Relaxed structures: Cmcm ZrSi2(010) on R-3m LiCoO2(10-14)

5 cells of ZrSi2(010) on 4 of LiCoO2(10-14), with [201] along [4-40-1]; the film is strained by −3.0% and −3.3% in the plane and +2.9% along its normal. The learned potential PET-MAD placed the film on the substrate, for up to three pairs of terminations. DFT then relaxed up to 6 Å on each side of the interface, with the rest of the substrate held and the rest of the film rigid, and the same atoms of each slab alone.

The interface (36 Co, 36 Li, 72 O, 40 Si and 20 Zr atoms), relaxed in r2SCAN+rVV10:
204
Lattice="5.6061 5.641 0 -5.6061 5.641 0 0 0 44.8" pbc="T T F"
Li 0.001 0.209 6.804
O -1.399 1.705 6.805
O 1.403 1.705 6.805
Li 0.001 5.85 6.804
Li 2.804 5.85 6.804
Li -2.802 5.85 6.804
O -1.399 7.346 6.805
O 1.403 7.346 6.805
Co -2.802 2.945 6.909
Co 0.001 2.945 6.909
Co 2.804 2.945 6.909
O -4.203 4.269 6.923
O -1.4 4.269 6.923
O 1.403 4.269 6.923
O 4.206 4.269 6.923
Co 0.001 8.586 6.909
O -2.803 3.083 8.735
O 0 3.083 8.735
O 2.803 3.083 8.735
O 0 8.724 8.735
Li -1.404 1.497 8.812
Li 1.399 1.497 8.812
Co -4.205 4.366 8.842
Co -1.401 4.366 8.842
Co 1.402 4.366 8.842
Co 4.205 4.366 8.842
Li -1.404 7.138 8.812
Li 1.399 7.138 8.812
O 0.001 0.011 8.937
O -2.802 5.653 8.937
O 0.001 5.652 8.937
O 2.804 5.652 8.937
Co 0 0.104 10.846
Li -2.803 2.925 10.846
Li 0 2.925 10.846
Li 2.803 2.925 10.846
O -4.205 4.445 10.769
O -1.401 4.445 10.769
O 1.401 4.445 10.769
O 4.205 4.445 10.769
Co -2.803 5.745 10.846
Co 0 5.745 10.846
Co 2.803 5.745 10.846
Li 0 8.566 10.846
O -4.205 7.046 10.922
O -1.401 7.046 10.922
O 1.402 7.046 10.922
O 4.205 7.046 10.922
O 0 0.197 12.757
Co -1.401 1.497 12.834
Co 1.401 1.497 12.834
Li -4.205 4.318 12.834
Li -1.401 4.318 12.834
Li 1.401 4.318 12.834
Li 4.205 4.318 12.834
O -2.803 5.838 12.757
O 0 5.838 12.757
O 2.803 5.838 12.757
Co -1.401 7.138 12.834
Co 1.401 7.138 12.834
O 0 2.798 12.911
O -2.803 8.439 12.911
O 0 8.439 12.911
O 2.803 8.439 12.911
O -1.401 1.59 14.745
O 1.401 1.59 14.745
O -1.401 7.231 14.745
O 1.402 7.231 14.745
Li 0 0.07 14.822
Co -2.803 2.89 14.822
Co 0 2.89 14.822
Co 2.803 2.89 14.822
Li -2.803 5.711 14.822
Li 0 5.711 14.822
Li 2.803 5.711 14.822
Co 0 8.531 14.822
O -1.401 4.191 14.899
O 1.401 4.191 14.899
O -1.401 9.832 14.899
O 1.401 9.832 14.899
O -2.803 2.983 16.733
O 0 2.983 16.733
O 2.803 2.983 16.733
O 0 8.623 16.733
Li -1.401 1.463 16.81
Li 1.401 1.462 16.81
Co -4.205 4.283 16.81
Co -1.401 4.283 16.81
Co 1.402 4.283 16.81
Co 4.205 4.283 16.81
Li -1.401 7.104 16.81
Li 1.401 7.104 16.81
O -2.803 5.583 16.887
O 0 5.584 16.887
O 2.803 5.583 16.887
O 0 11.225 16.887
O -4.205 4.38 18.715
O -1.409 4.375 18.715
O 1.402 4.37 18.707
O 4.215 4.377 18.708
Co 0.007 0.041 18.787
Li -2.806 2.843 18.802
Li -0.018 2.843 18.792
Li 2.812 2.841 18.812
Co -2.806 5.671 18.818
Co -0.005 5.658 18.814
Co 2.806 5.667 18.784
O 4.203 6.965 18.836
Li 0.02 8.471 18.814
O -4.191 6.973 18.899
O -1.399 6.957 18.938
O 1.39 6.95 18.91
O 0.008 0.142 20.673
Li 1.382 4.135 20.677
O -0.006 5.709 20.741
O 2.82 5.733 20.666
O -2.821 5.763 20.747
Li -1.319 9.75 20.723
Co -1.409 1.451 20.753
Co 1.407 1.469 20.811
O -0.003 2.744 20.79
Li -1.448 4.163 20.79
Co -1.396 7.048 20.839
Co 1.404 7.014 20.815
O 2.764 8.341 20.796
Li 1.409 9.794 20.777
O 0.024 8.305 20.872
O -2.775 8.376 20.865
Li 3.015 5.345 22.403
Li -0.033 0.102 22.473
O -1.43 1.495 22.634
Li -0.036 5.457 22.685
Li -2.906 5.595 22.717
O 1.383 1.599 22.805
O 1.439 6.97 22.841
Co -0.097 2.855 22.904
O -1.374 7.102 22.855
Co 2.748 8.341 22.892
O -1.546 4.097 22.998
Co 0.032 8.408 22.965
Co -2.729 8.47 22.991
O -1.239 9.809 22.99
O 1.338 9.787 23.115
O 1.466 4.148 23.284
Zr 2.158 6.093 24.809
Zr 0.1 10.295 24.878
Zr 1.192 2.655 24.981
Zr -2.109 3.72 25.035
Zr -1.152 7.203 25.048
Si -1.078 1.357 25.714
Si -3.344 5.947 25.841
Si 3.399 3.843 25.864
Si 0.039 4.949 25.889
Si 1.176 8.214 25.901
Si 0.572 0.881 27.332
Si 2.886 7.64 27.327
Si 1.728 4.351 27.375
Si -1.648 5.448 27.397
Si -0.522 8.837 27.364
Zr -0.51 3.168 28.247
Zr -2.781 7.7 28.238
Zr -3.872 4.282 28.264
Zr 3.976 5.429 28.287
Zr 0.604 6.578 28.273
Si -1.077 1.483 30.439
Si 1.165 2.611 30.44
Si -2.199 3.739 30.44
Si 3.408 3.739 30.439
Si 0.044 4.868 30.439
Si -3.32 5.996 30.439
Si 2.286 5.996 30.44
Si -1.078 7.124 30.44
Si 1.165 8.252 30.439
Si 0.043 10.508 30.44
Zr 0.603 0.919 32.61
Zr 1.724 4.303 32.61
Zr -1.639 5.431 32.61
Zr 2.846 7.688 32.61
Zr -0.518 8.816 32.61
Si -0.518 3.175 33.48
Si -3.882 4.303 33.48
Si 3.967 5.432 33.48
Si 0.603 6.56 33.48
Si -2.761 7.688 33.48
Si 1.163 2.61 35.034
Si -2.2 3.738 35.034
Si 2.284 5.994 35.034
Si -1.079 7.123 35.034
Si 0.042 10.507 35.034
Zr -1.078 1.48 35.835
Zr 3.407 3.737 35.835
Zr 0.043 4.865 35.835
Zr -3.32 5.993 35.835
Zr 1.164 8.249 35.835
Si 0.602 0.918 38.05
Si 1.724 4.302 38.05
Si -1.64 5.431 38.05
Si 2.845 7.687 38.05
Si -0.519 8.815 38.05
Si -0.513 3.175 38.053
Si -3.877 4.303 38.053
Si 3.971 5.431 38.053
Si 0.608 6.559 38.053
Si -2.756 7.687 38.053

The strained slab of Cmcm ZrSi2(010) alone (40 Si and 20 Zr atoms), relaxed in r2SCAN+rVV10:
60
Lattice="5.6061 5.641 0 -5.6061 5.641 0 0 0 25.92" pbc="T T F"
Zr 1.179 2.585 6.496
Zr -2.184 3.713 6.496
Zr 2.3 5.969 6.496
Zr -1.063 7.097 6.496
Zr 0.058 10.482 6.496
Si -1.063 1.456 7.051
Si 3.422 3.713 7.051
Si 0.058 4.841 7.051
Si -3.305 5.969 7.051
Si 1.179 8.225 7.051
Si 0.618 0.893 8.647
Si 1.739 4.277 8.647
Si -1.624 5.405 8.647
Si 2.861 7.662 8.647
Si -0.503 8.79 8.647
Zr -0.503 3.149 9.578
Zr -3.867 4.277 9.578
Zr 3.982 5.405 9.578
Zr 0.618 6.534 9.578
Zr -2.745 7.662 9.578
Si -1.063 1.457 11.741
Si 1.179 2.585 11.742
Si -2.185 3.713 11.742
Si 3.422 3.713 11.741
Si 0.058 4.841 11.741
Si -3.306 5.97 11.741
Si 2.3 5.969 11.742
Si -1.063 7.098 11.742
Si 1.179 8.226 11.741
Si 0.058 10.482 11.742
Zr 0.618 0.892 13.912
Zr 1.739 4.277 13.912
Zr -1.625 5.405 13.912
Zr 2.86 7.662 13.912
Zr -0.504 8.79 13.912
Si -0.504 3.149 14.783
Si -3.868 4.277 14.783
Si 3.981 5.406 14.783
Si 0.617 6.534 14.783
Si -2.746 7.662 14.783
Si 1.177 2.584 16.336
Si -2.186 3.712 16.336
Si 2.299 5.968 16.336
Si -1.065 7.096 16.336
Si 0.056 10.481 16.336
Zr -1.064 1.454 17.137
Zr 3.421 3.711 17.137
Zr 0.058 4.839 17.137
Zr -3.306 5.967 17.137
Zr 1.179 8.223 17.137
Si 0.617 0.892 19.352
Si -0.499 3.148 19.355
Si -3.863 4.277 19.355
Si 1.738 4.276 19.352
Si -1.626 5.404 19.352
Si 3.986 5.405 19.355
Si 0.622 6.533 19.355
Si -2.742 7.661 19.355
Si 2.859 7.661 19.352
Si -0.504 8.789 19.352

The interface (36 Co, 36 Li, 72 O, 40 Si and 20 Zr atoms), relaxed in r2SCAN+rVV10:
204
Lattice="5.6061 5.641 0 -5.6061 5.641 0 0 0 44.8" pbc="T T F"
Li 0.001 0.209 6.659
O -1.399 1.705 6.66
O 1.403 1.705 6.66
Li 0.001 5.85 6.659
Li 2.804 5.85 6.659
Li -2.802 5.85 6.659
O -1.399 7.346 6.66
O 1.403 7.346 6.66
Co -2.802 2.945 6.764
Co 0.001 2.945 6.764
Co 2.804 2.945 6.764
O -4.203 4.269 6.778
O -1.4 4.269 6.778
O 1.403 4.269 6.778
O 4.206 4.269 6.778
Co 0.001 8.586 6.764
O -2.803 3.083 8.59
O 0 3.083 8.59
O 2.803 3.083 8.59
O 0 8.724 8.59
Li -1.404 1.497 8.667
Li 1.399 1.497 8.667
Co -4.205 4.366 8.697
Co -1.401 4.366 8.697
Co 1.402 4.366 8.697
Co 4.205 4.366 8.697
Li -1.404 7.138 8.667
Li 1.399 7.138 8.667
O 0.001 0.011 8.793
O -2.802 5.653 8.793
O 0.001 5.652 8.793
O 2.804 5.652 8.793
O -4.205 4.445 10.624
O -1.401 4.445 10.624
O 1.401 4.445 10.624
O 4.205 4.445 10.624
Co 0 0.104 10.701
Li -2.803 2.925 10.701
Li 0 2.925 10.701
Li 2.803 2.925 10.701
Co -2.803 5.745 10.701
Co 0 5.745 10.701
Co 2.803 5.745 10.701
Li 0 8.566 10.701
O -4.205 7.046 10.778
O -1.401 7.046 10.778
O 1.402 7.046 10.778
O 4.205 7.046 10.778
O 0 0.197 12.612
O -2.803 5.838 12.612
O 0 5.838 12.612
O 2.803 5.838 12.612
Co -1.401 1.497 12.689
Co 1.401 1.497 12.689
Li -4.205 4.318 12.689
Li -1.401 4.318 12.689
Li 1.401 4.318 12.689
Li 4.205 4.318 12.689
Co -1.401 7.138 12.689
Co 1.401 7.138 12.689
O 0 2.798 12.766
O -2.803 8.439 12.766
O 0 8.439 12.766
O 2.803 8.439 12.766
O -1.401 1.59 14.6
O 1.401 1.59 14.6
O -1.401 7.231 14.6
O 1.402 7.231 14.6
Li 0 0.07 14.677
Co -2.803 2.89 14.677
Co 0 2.89 14.677
Co 2.803 2.89 14.677
Li -2.803 5.711 14.677
Li 0 5.711 14.677
Li 2.803 5.711 14.677
Co 0 8.531 14.677
O -1.401 4.191 14.754
O 1.401 4.191 14.754
O -1.401 9.832 14.754
O 1.401 9.832 14.754
O -2.803 2.983 16.588
O 0 2.983 16.588
O 2.803 2.983 16.588
O 0 8.623 16.588
Li -1.401 1.463 16.665
Li 1.401 1.462 16.665
Co -4.205 4.283 16.665
Co -1.401 4.283 16.665
Co 1.402 4.283 16.665
Co 4.205 4.283 16.665
O -2.803 5.583 16.742
O 0 5.584 16.742
O 2.803 5.583 16.742
Li -1.401 7.104 16.665
Li 1.401 7.104 16.665
O 0 11.225 16.742
Co -0.007 0.038 18.649
Li -2.807 2.84 18.639
Li -0.008 2.838 18.648
O -4.212 4.377 18.571
O -1.408 4.376 18.571
O 1.398 4.378 18.569
O 4.199 4.38 18.571
Li -0.014 8.479 18.645
Li 2.799 2.836 18.65
Co -2.81 5.675 18.651
Co -0.006 5.675 18.653
Co 2.797 5.677 18.652
O -4.21 6.973 18.726
O -1.41 6.967 18.72
O 1.395 6.972 18.724
O 4.195 6.973 18.725
O -0.015 0.129 20.558
Li -1.385 4.189 20.593
Li 1.38 4.162 20.554
O -2.819 5.76 20.564
O -0.006 5.761 20.574
O 2.79 5.769 20.569
Co -1.417 7.075 20.645
Co 1.388 7.08 20.646
Li -1.436 9.831 20.596
Li 1.378 9.822 20.57
Co 1.388 1.445 20.652
Co -1.41 1.451 20.65
O -0.008 2.746 20.718
O -2.817 8.38 20.738
O -0.026 8.369 20.703
O 2.796 8.382 20.748
O -1.414 1.496 22.53
O 1.36 1.459 22.533
Li -2.766 5.515 22.478
Li 2.63 5.567 22.505
Li 5.585 5.658 22.46
O -1.408 7.086 22.52
O 1.383 7.106 22.523
Li -0.065 5.56 22.656
Co -0.033 8.365 22.739
Co -0.012 2.777 22.847
Co -2.836 8.3 22.848
Co 2.815 8.393 22.769
O 1.363 9.7 22.81
O -1.437 9.804 22.898
O -1.439 4.123 23.04
O 1.425 3.984 23.127
Si 1.41 9.161 24.455
Si 4.032 4.598 24.558
Si -2.758 6.94 24.79
Si -0.552 2.198 24.9
Zr 1.67 3.508 25.328
Zr -1.78 4.519 25.415
Si 0.465 5.742 25.576
Zr 2.764 6.893 25.658
Zr -5.012 5.724 25.766
Zr -0.557 8.043 25.75
Si 1.095 1.815 27.794
Si -2.274 2.929 27.766
Si -0.045 4.05 27.755
Si -3.363 5.174 27.812
Si 2.203 5.174 27.771
Si -1.159 6.293 27.795
Si 4.459 6.316 27.802
Si 1.102 7.453 27.834
Si -2.298 8.589 27.786
Si -0.039 9.703 27.835
Zr -0.591 2.366 29.983
Zr 3.893 4.623 29.983
Zr 0.53 5.751 29.983
Zr -2.834 6.879 29.983
Zr 1.651 9.136 29.983
Si 1.651 3.495 30.853
Si -1.713 4.623 30.853
Si -5.076 5.751 30.853
Si 2.772 6.88 30.853
Si -0.592 8.008 30.853
Si -0.031 4.06 32.395
Si -3.394 5.188 32.395
Si 4.454 6.316 32.395
Si 1.091 7.445 32.395
Si -2.273 8.573 32.395
Zr 1.091 1.803 33.262
Zr -2.273 2.931 33.262
Zr 2.212 5.188 33.262
Zr -1.151 6.316 33.262
Zr -0.03 9.701 33.262
Si -0.591 2.371 35.427
Si 1.648 3.498 35.423
Si -1.716 4.626 35.423
Si 3.894 4.628 35.427
Si -5.079 5.754 35.423
Si 0.53 5.756 35.427
Si -2.833 6.884 35.427
Si 2.769 6.882 35.423
Si -0.594 8.011 35.423
Si 1.652 9.14 35.427
Zr -0.036 4.064 37.562
Zr -3.399 5.192 37.562
Zr 4.449 6.32 37.562
Zr 1.085 7.448 37.562
Zr -2.278 8.576 37.562
Si 1.084 1.806 38.259
Si -2.279 2.934 38.259
Si 2.206 5.191 38.259
Si -1.158 6.319 38.259
Si -0.037 9.704 38.259

The strained slab of Cmcm ZrSi2(010) alone (40 Si and 20 Zr atoms), relaxed in r2SCAN+rVV10:
60
Lattice="5.6061 5.641 0 -5.6061 5.641 0 0 0 26.88" pbc="T T F"
Si -0.696 2.372 6.803
Si 3.789 4.629 6.803
Si 0.426 5.757 6.803
Si -2.938 6.885 6.803
Si 1.547 9.141 6.803
Zr 1.548 3.501 7.501
Zr -1.816 4.629 7.501
Zr -5.179 5.758 7.501
Zr 2.669 6.886 7.501
Zr -0.694 8.014 7.501
Si 0.99 1.811 9.637
Si -2.374 2.939 9.637
Si -0.132 4.067 9.64
Si -3.495 5.195 9.64
Si 2.111 5.195 9.637
Si -1.253 6.324 9.637
Si 4.353 6.323 9.64
Si 0.99 7.452 9.64
Si -2.374 8.58 9.64
Si -0.131 9.708 9.637
Zr -0.692 2.375 11.801
Zr 3.793 4.631 11.801
Zr 0.429 5.759 11.801
Zr -2.934 6.888 11.801
Zr 1.55 9.144 11.801
Si 1.55 3.503 12.671
Si -1.814 4.631 12.671
Si -5.177 5.76 12.671
Si 2.671 6.888 12.671
Si -0.692 8.016 12.671
Si -0.131 4.068 14.213
Si -3.495 5.196 14.213
Si 4.354 6.325 14.213
Si 0.99 7.453 14.213
Si -2.374 8.581 14.213
Zr 0.99 1.811 15.08
Zr -2.373 2.94 15.08
Zr 2.111 5.196 15.08
Zr -1.252 6.324 15.08
Zr -0.131 9.709 15.08
Si -0.692 2.379 17.244
Si 1.548 3.506 17.241
Si -1.816 4.634 17.241
Si 3.793 4.636 17.244
Si -5.18 5.763 17.241
Si 0.43 5.764 17.244
Si -2.934 6.892 17.244
Si 2.669 6.891 17.241
Si -0.695 8.019 17.241
Si 1.551 9.149 17.244
Zr -0.136 4.072 19.38
Zr -3.5 5.2 19.38
Zr 4.348 6.328 19.38
Zr 0.985 7.456 19.38
Zr -2.379 8.585 19.38
Si 0.984 1.814 20.077
Si -2.38 2.943 20.077
Si 2.105 5.199 20.077
Si -1.259 6.327 20.077
Si -0.137 9.712 20.077

The interface (36 Co, 36 Li, 72 O, 40 Si and 20 Zr atoms), relaxed in r2SCAN+rVV10:
204
Lattice="5.6061 5.641 0 -5.6061 5.641 0 0 0 44.8" pbc="T T F"
Li 0.001 0.209 6.851
O -1.399 1.705 6.852
O 1.403 1.705 6.852
Li 0.001 5.85 6.851
Li 2.804 5.85 6.851
Li -2.802 5.85 6.851
O -1.399 7.346 6.852
O 1.403 7.346 6.852
Co -2.802 2.945 6.956
Co 0.001 2.945 6.956
Co 2.804 2.945 6.956
O -4.203 4.269 6.97
O -1.4 4.269 6.97
O 1.403 4.269 6.97
O 4.206 4.269 6.97
Co 0.001 8.586 6.956
O -2.803 3.083 8.782
O 0 3.083 8.782
O 2.803 3.083 8.782
O 0 8.724 8.782
Li -1.404 1.497 8.859
Li 1.399 1.497 8.859
Co -4.205 4.366 8.889
Co -1.401 4.366 8.889
Co 1.402 4.366 8.889
Co 4.205 4.366 8.889
Li -1.404 7.138 8.859
Li 1.399 7.138 8.859
O 0.001 0.011 8.984
O -2.802 5.653 8.984
O 0.001 5.652 8.984
O 2.804 5.652 8.984
O -4.205 4.445 10.816
O -1.401 4.445 10.816
O 1.401 4.445 10.816
O 4.205 4.445 10.816
Co 0 0.104 10.893
Li -2.803 2.925 10.893
Li 0 2.925 10.893
Li 2.803 2.925 10.893
Co -2.803 5.745 10.893
Co 0 5.745 10.893
Co 2.803 5.745 10.893
Li 0 8.566 10.893
O -4.205 7.046 10.97
O -1.401 7.046 10.97
O 1.402 7.046 10.97
O 4.205 7.046 10.97
O 0 0.197 12.804
O -2.803 5.838 12.804
O 0 5.838 12.804
O 2.803 5.838 12.804
Co -1.401 1.497 12.881
Co 1.401 1.497 12.881
Li -4.205 4.318 12.881
Li -1.401 4.318 12.881
Li 1.401 4.318 12.881
Li 4.205 4.318 12.881
Co -1.401 7.138 12.881
Co 1.401 7.138 12.881
O 0 2.798 12.958
O -2.803 8.439 12.958
O 0 8.439 12.958
O 2.803 8.439 12.958
O -1.401 1.59 14.792
O 1.401 1.59 14.792
O -1.401 7.231 14.792
O 1.402 7.231 14.792
Li 0 0.07 14.869
Co -2.803 2.89 14.869
Co 0 2.89 14.869
Co 2.803 2.89 14.869
O -1.401 4.191 14.946
O 1.401 4.191 14.946
Li -2.803 5.711 14.869
Li 0 5.711 14.869
Li 2.803 5.711 14.869
Co 0 8.531 14.869
O -1.401 9.832 14.946
O 1.401 9.832 14.946
O -2.803 2.983 16.78
O 0 2.983 16.78
O 2.803 2.983 16.78
O 0 8.623 16.78
Li -1.401 1.463 16.857
Li 1.401 1.462 16.857
Co -4.205 4.283 16.857
Co -1.401 4.283 16.857
Co 1.402 4.283 16.857
Co 4.205 4.283 16.857
O -2.803 5.583 16.934
O 0 5.584 16.934
O 2.803 5.583 16.934
Li -1.401 7.104 16.857
Li 1.401 7.104 16.857
O 0 11.225 16.934
Co -0.001 0.032 18.843
Li -2.806 2.823 18.839
Li 0.001 2.824 18.837
Li 2.799 2.826 18.839
O -4.205 4.374 18.76
O -1.402 4.373 18.759
O 1.399 4.373 18.761
O 4.204 4.373 18.759
Co -2.802 5.674 18.844
Co -0.001 5.673 18.848
Co 2.801 5.673 18.844
Li 0.002 8.462 18.835
O -4.206 6.97 18.911
O -1.399 6.972 18.926
O 1.398 6.97 18.921
O 4.205 6.97 18.917
Li -1.407 4.14 20.708
Li 1.394 4.156 20.742
Li -1.406 9.782 20.704
Li 1.403 9.793 20.724
O -0.002 0.108 20.762
Co -1.411 1.432 20.846
Co 1.404 1.435 20.836
O 2.8 5.747 20.76
O -2.801 5.752 20.762
O -0.005 5.75 20.771
Co -1.403 7.079 20.858
Co 1.401 7.073 20.85
O -2.8 8.387 20.939
O 2.802 8.382 20.94
O -0.004 2.742 20.957
O 0.003 8.386 20.983
Li -0.057 5.513 22.735
O -4.178 7.05 22.68
O 1.419 7.041 22.704
O 4.157 7.029 22.7
O -1.431 7.051 22.72
Li -0.044 11.149 22.702
Li -2.832 5.593 22.757
Li 2.771 5.578 22.755
Co -0.003 2.516 23.072
Co 0.016 8.182 23.121
Co -2.834 8.308 23.062
Co 2.759 8.289 23.081
O -1.346 3.879 23.41
O 1.359 4.095 23.37
O -1.31 9.543 23.406
O 1.381 9.807 23.43
Si 1.341 4.736 25.018
Si -1.06 3.724 25.105
Si -4.249 4.782 25.057
Si -1.15 9.309 25.111
Si 0.057 1.445 25.171
Si 0.135 6.977 25.199
Si -3.187 7.979 25.3
Si -2.095 5.907 25.421
Si 3.418 5.88 25.416
Si 2.483 8.023 25.354
Zr 0.714 3.091 27.291
Zr 5.212 5.288 27.301
Zr -2.666 4.173 27.39
Zr -1.529 7.592 27.431
Zr 1.803 6.477 27.484
Si -1.519 1.927 28.267
Si 2.952 4.207 28.262
Si -0.429 5.304 28.278
Si -3.787 6.461 28.263
Si 0.705 8.729 28.289
Si 0.144 1.377 29.797
Si 1.266 4.761 29.797
Si -2.098 5.89 29.797
Si 2.387 8.146 29.797
Si -0.977 9.274 29.797
Zr 2.387 2.505 30.665
Zr -0.977 3.633 30.665
Zr -4.34 4.761 30.665
Zr 3.508 5.889 30.665
Zr 0.144 7.017 30.665
Si -1.537 1.94 32.834
Si 0.705 3.068 32.835
Si -2.658 4.196 32.835
Si 2.948 4.196 32.834
Si -0.415 5.324 32.834
Si 5.19 5.324 32.835
Si -3.779 6.453 32.834
Si 1.827 6.453 32.835
Si -1.537 7.581 32.835
Si 0.706 8.709 32.834
Zr 0.142 1.374 34.975
Zr 1.264 4.759 34.975
Zr -2.1 5.887 34.975
Zr 2.385 8.143 34.975
Zr -0.979 9.272 34.975
Si 2.384 2.503 35.938
Si -0.979 3.631 35.938
Si -4.343 4.759 35.938
Si 3.506 5.887 35.938
Si 0.142 7.016 35.938
Si 0.7 3.065 37.627
Si -2.664 4.193 37.627
Si 5.185 5.321 37.627
Si 1.821 6.449 37.627
Si -1.543 7.578 37.627
Zr -1.542 1.937 38.011
Zr 2.942 4.194 38.011
Zr -0.421 5.322 38.011
Zr -3.785 6.45 38.011
Zr 0.7 8.707 38.011

The strained slab of Cmcm ZrSi2(010) alone (40 Si and 20 Zr atoms), relaxed in r2SCAN+rVV10:
60
Lattice="5.6061 5.641 0 -5.6061 5.641 0 0 0 25.92" pbc="T T F"
Si 2.38 2.485 6.51
Si -0.984 3.613 6.51
Si -4.348 4.741 6.51
Si 3.501 5.87 6.509
Si 0.137 6.998 6.51
Si 0.137 1.357 6.575
Si 1.258 4.742 6.575
Si -2.105 5.87 6.576
Si 2.38 8.126 6.576
Si -0.984 9.254 6.575
Zr 0.698 3.049 8.811
Zr -2.666 4.177 8.811
Zr 5.182 5.306 8.811
Zr 1.819 6.434 8.811
Zr -1.545 7.562 8.811
Si -1.545 1.921 9.6
Si 2.94 4.177 9.6
Si -0.424 5.306 9.6
Si -3.788 6.434 9.6
Si 0.697 8.69 9.6
Si 0.137 1.357 11.14
Si 1.258 4.742 11.14
Si -2.106 5.87 11.14
Si 2.379 8.126 11.14
Si -0.985 9.254 11.14
Zr 2.379 2.485 12.007
Zr -0.984 3.613 12.007
Zr -4.348 4.741 12.007
Zr 3.501 5.869 12.007
Zr 0.137 6.998 12.007
Si -1.544 1.92 14.177
Si 0.698 3.048 14.178
Si -2.666 4.176 14.178
Si 2.94 4.176 14.177
Si -0.423 5.305 14.177
Si 5.182 5.305 14.178
Si -3.787 6.433 14.177
Si 1.819 6.433 14.178
Si -1.545 7.561 14.178
Si 0.698 8.689 14.177
Zr 0.135 1.355 16.318
Zr 1.256 4.739 16.318
Zr -2.108 5.867 16.318
Zr 2.377 8.124 16.318
Zr -0.987 9.252 16.318
Si 2.377 2.483 17.281
Si -0.987 3.611 17.281
Si -4.351 4.74 17.281
Si 3.498 5.868 17.281
Si 0.134 6.996 17.281
Si 0.692 3.045 18.97
Si -2.671 4.173 18.97
Si 5.177 5.301 18.97
Si 1.813 6.43 18.97
Si -1.55 7.558 18.97
Zr -1.55 1.918 19.354
Zr 2.935 4.174 19.354
Zr -0.429 5.302 19.354
Zr -3.792 6.431 19.354
Zr 0.692 8.687 19.354
